Relaxed structures: Zr4Ta2C5

In Zr4Ta2C5, a fraction x of the C atoms was replaced by Si. Every composition used one cell of 11 atoms with 5 of these sites, and the atoms and the lattice relaxed.

Zr4Ta2C5 (C2/m), relaxed in PBEsol (our DFT code):
{"group": "C2/m", "cell": {"a": 5.664, "b": 9.68, "c": 5.647, "beta": 110.91}, "sites": [["C", "2a", 0, 0, 0], ["C", "4g", 0, 0.3389, 0], ["C", "4h", 0, 0.1582, 0.5], ["Ta", "4i", 0.2303, 0, 0.7715], ["Zr", "8j", 0.2465, 0.1745, 0.2505]]}

Zr4Ta2C5 (C2/m), relaxed in BEEF-vdW (VASP):
{"group": "C2/m", "cell": {"a": 5.713, "b": 9.764, "c": 5.698, "beta": 110.9}, "sites": [["C", "2a", 0, 0, 0], ["C", "4g", 0, 0.3388, 0], ["C", "4h", 0, 0.1582, 0.5], ["Ta", "4i", 0.2302, 0, 0.7714], ["Zr", "8j", 0.2466, 0.1745, 0.2506]]}

Zr4Ta2C5 (C2/m), relaxed in HSE06 (our DFT code):
{"group": "C2/m", "cell": {"a": 5.685, "b": 9.719, "c": 5.668, "beta": 110.93}, "sites": [["C", "2a", 0, 0, 0], ["C", "4g", 0, 0.3393, 0], ["C", "4h", 0, 0.1582, 0.5], ["Ta", "4i", 0.2293, 0, 0.7723], ["Zr", "8j", 0.2456, 0.1754, 0.2502]]}

Zr4Ta2C5 (C2/m), relaxed in HSE03+SOC (our DFT code):
{"group": "C2/m", "cell": {"a": 5.686, "b": 9.721, "c": 5.67, "beta": 110.93}, "sites": [["C", "2a", 0, 0, 0], ["C", "4g", 0, 0.3393, 0], ["C", "4h", 0, 0.1582, 0.5], ["Ta", "4i", 0.2295, 0, 0.7722], ["Zr", "8j", 0.2457, 0.1752, 0.2502]]}

Zr4Ta2SiC4 (C2/m), relaxed in PBEsol (our DFT code):
{"group": "C2/m", "cell": {"a": 5.802, "b": 10.022, "c": 5.799, "beta": 111.52}, "sites": [["C", "4g", 0, 0.3408, 0], ["C", "4h", 0, 0.155, 0.5], ["Si", "2a", 0, 0, 0], ["Ta", "4i", 0.2474, 0.5, 0.2459], ["Zr", "8j", 0.2452, 0.3122, 0.7436]]}

Zr4Ta2SiC4 (C2/m), relaxed in BEEF-vdW (VASP):
{"group": "C2/m", "cell": {"a": 5.86, "b": 10.107, "c": 5.857, "beta": 111.55}, "sites": [["C", "4g", 0, 0.3405, 0], ["C", "4h", 0, 0.1551, 0.5], ["Si", "2a", 0, 0, 0], ["Ta", "4i", 0.2478, 0.5, 0.2456], ["Zr", "8j", 0.2453, 0.3123, 0.7437]]}

Zr4Ta2Si3C2 (C2), relaxed in r2SCAN (our DFT code):
{"group": "C2", "cell": {"a": 6.349, "b": 10.435, "c": 6.008, "beta": 109.46}, "sites": [["C", "2a", 0, 0.663, 0], ["C", "2b", 0, 0.8373, 0.5], ["Si", "2a", 0, 0.0107, 0], ["Si", "2a", 0, 0.3319, 0], ["Si", "2b", 0, 0.1587, 0.5], ["Ta", "4c", 0.2493, 0.5011, 0.2292], ["Zr", "4c", 0.2097, 0.6762, 0.7379], ["Zr", "4c", 0.2173, 0.822, 0.2544]]}

Zr4Ta2Si3C2 (C2), relaxed in PBEsol (our DFT code):
{"group": "C2", "cell": {"a": 6.354, "b": 10.204, "c": 5.931, "beta": 108.93}, "sites": [["C", "2a", 0, 0.663, 0], ["C", "2b", 0, 0.8411, 0.5], ["Si", "2a", 0, 0.016, 0], ["Si", "2a", 0, 0.325, 0], ["Si", "2b", 0, 0.1593, 0.5], ["Ta", "4c", 0.2453, 0.4992, 0.2297], ["Zr", "4c", 0.2004, 0.6743, 0.7327], ["Zr", "4c", 0.2163, 0.8243, 0.2533]]}

Zr4Ta2Si3C2 (C2), relaxed in BEEF-vdW (VASP):
{"group": "C2", "cell": {"a": 6.385, "b": 10.36, "c": 5.994, "beta": 109.03}, "sites": [["C", "2a", 0, 0.6635, 0], ["C", "2b", 0, 0.8394, 0.5], ["Si", "2a", 0, 0.0137, 0], ["Si", "2a", 0, 0.3272, 0], ["Si", "2b", 0, 0.1593, 0.5], ["Ta", "4c", 0.2462, 0.4999, 0.2302], ["Zr", "4c", 0.204, 0.6746, 0.7349], ["Zr", "4c", 0.2175, 0.824, 0.2541]]}

Zr4Ta2Si3C2 (C2), relaxed in HSE06 (our DFT code):
{"group": "C2", "cell": {"a": 6.349, "b": 10.375, "c": 5.968, "beta": 109.34}, "sites": [["C", "2a", 0, 0.6636, 0], ["C", "2b", 0, 0.8374, 0.5], ["Si", "2a", 0, 0.0117, 0], ["Si", "2a", 0, 0.3306, 0], ["Si", "2b", 0, 0.1594, 0.5], ["Ta", "4c", 0.2495, 0.5006, 0.2295], ["Zr", "4c", 0.208, 0.6761, 0.7374], ["Zr", "4c", 0.2162, 0.822, 0.2541]]}

Zr4Ta2Si3C2 (C2), relaxed in HSE03+SOC (our DFT code):
{"group": "C2", "cell": {"a": 6.349, "b": 10.375, "c": 5.972, "beta": 109.31}, "sites": [["C", "2a", 0, 0.6635, 0], ["C", "2b", 0, 0.8374, 0.5], ["Si", "2a", 0, 0.0119, 0], ["Si", "2a", 0, 0.3302, 0], ["Si", "2b", 0, 0.1592, 0.5], ["Ta", "4c", 0.2486, 0.5006, 0.2294], ["Zr", "4c", 0.2074, 0.6759, 0.7373], ["Zr", "4c", 0.2163, 0.8223, 0.2541]]}

Zr4Ta2Si4C (C2/m), relaxed in PBEsol (our DFT code):
{"group": "C2/m", "cell": {"a": 6.384, "b": 10.747, "c": 6.257, "beta": 111.87}, "sites": [["C", "2a", 0, 0, 0], ["Si", "4g", 0, 0.3406, 0], ["Si", "4h", 0, 0.1672, 0.5], ["Ta", "4i", 0.1995, 0, 0.7891], ["Zr", "8j", 0.2376, 0.1576, 0.2419]]}

Zr4Ta2Si4C (C2/m), relaxed in BEEF-vdW (VASP):
{"group": "C2/m", "cell": {"a": 6.448, "b": 10.834, "c": 6.32, "beta": 111.71}, "sites": [["C", "2a", 0, 0, 0], ["Si", "4g", 0, 0.3409, 0], ["Si", "4h", 0, 0.1665, 0.5], ["Ta", "4i", 0.1991, 0, 0.7897], ["Zr", "8j", 0.238, 0.1587, 0.2425]]}

Zr4Ta2Si5 (C2/m), relaxed in PBEsol (our DFT code):
{"group": "C2/m", "cell": {"a": 6.428, "b": 10.918, "c": 6.409, "beta": 110.61}, "sites": [["Si", "2a", 0, 0, 0], ["Si", "4g", 0, 0.3334, 0], ["Si", "4h", 0, 0.1556, 0.5], ["Ta", "4i", 0.2435, 0, 0.7752], ["Zr", "8j", 0.2429, 0.3314, 0.74]]}

Zr4Ta2Si5 (C2/m), relaxed in BEEF-vdW (VASP):
{"group": "C2/m", "cell": {"a": 6.49, "b": 11.018, "c": 6.471, "beta": 110.59}, "sites": [["Si", "2a", 0, 0, 0], ["Si", "4g", 0, 0.3334, 0], ["Si", "4h", 0, 0.1555, 0.5], ["Ta", "4i", 0.2431, 0, 0.7755], ["Zr", "8j", 0.243, 0.3312, 0.74]]}

Zr4Ta2Si5 (C2/m), relaxed in HSE06 (our DFT code):
{"group": "C2/m", "cell": {"a": 6.487, "b": 11.022, "c": 6.433, "beta": 110.76}, "sites": [["Si", "2a", 0, 0, 0], ["Si", "4g", 0, 0.3364, 0], ["Si", "4h", 0, 0.1564, 0.5], ["Ta", "4i", 0.2379, 0, 0.7747], ["Zr", "8j", 0.2466, 0.329, 0.7423]]}

Zr4Ta2Si5 (C2/m), relaxed in HSE03+SOC (our DFT code):
{"group": "C2/m", "cell": {"a": 6.484, "b": 11.028, "c": 6.442, "beta": 110.73}, "sites": [["Si", "2a", 0, 0, 0], ["Si", "4g", 0, 0.3363, 0], ["Si", "4h", 0, 0.1564, 0.5], ["Ta", "4i", 0.2384, 0, 0.7743], ["Zr", "8j", 0.2465, 0.3292, 0.7425]]}
